Relaxed crystal structures

Na2RuO3 (C2/c), relaxed in r2SCAN:
{"group": "C2/c", "cell": {"a": 5.421, "b": 9.303, "c": 10.689, "beta": 99.8}, "sites": [["Na", "4c", 0.25, 0.25, 0], ["Na", "4e", 0, 0.5854, 0.25], ["Na", "8f", 0.2383, 0.4201, 0.5014], ["Ru", "4e", 0, 0.2525, 0.25], ["Ru", "4e", 0, 0.9173, 0.25], ["O", "8f", 0.0983, 0.0852, 0.1471], ["O", "8f", 0.1436, 0.4006, 0.1458], ["O", "8f", 0.1443, 0.2297, 0.6463]]}

K2SiO3 (Cmce), relaxed in r2SCAN:
{"group": "Cmce", "cell": {"a": 5.337, "b": 11.343, "c": 12.405}, "sites": [["K", "8f", 0, 0.9447, 0.3649], ["K", "8f", 0, 0.3691, 0.5708], ["Si", "8f", 0, 0.2593, 0.3277], ["O", "8e", 0.25, 0.2275, 0.25], ["O", "8f", 0, 0.3977, 0.3546], ["O", "8f", 0, 0.1704, 0.4278]]}

Rb2SiO3 (Cmce), relaxed in r2SCAN:
{"group": "Cmce", "cell": {"a": 5.444, "b": 12.006, "c": 13.095}, "sites": [["Rb", "8f", 0, 0.9505, 0.3628], ["Rb", "8f", 0, 0.3651, 0.5683], ["Si", "8f", 0, 0.2641, 0.3227], ["O", "8e", 0.25, 0.236, 0.25], ["O", "8f", 0, 0.3943, 0.3507], ["O", "8f", 0, 0.1788, 0.4166]]}

K2TiO3 (Cmce), relaxed in r2SCAN:
{"group": "Cmce", "cell": {"a": 5.883, "b": 11.456, "c": 12.717}, "sites": [["K", "8f", 0, 0.9453, 0.3621], ["K", "8f", 0, 0.3706, 0.5748], ["Ti", "8f", 0, 0.2528, 0.3343], ["O", "8e", 0.25, 0.2149, 0.25], ["O", "8f", 0, 0.4038, 0.3633], ["O", "8f", 0, 0.1651, 0.4483]]}

K2VO3 (Cmce), relaxed in r2SCAN:
{"group": "Cmce", "cell": {"a": 5.733, "b": 11.476, "c": 12.641}, "sites": [["K", "8f", 0, 0.9396, 0.3612], ["K", "8f", 0, 0.3685, 0.5822], ["V", "8f", 0, 0.2573, 0.3387], ["O", "8e", 0.25, 0.225, 0.25], ["O", "8f", 0, 0.4046, 0.365], ["O", "8f", 0, 0.1612, 0.4436]]}
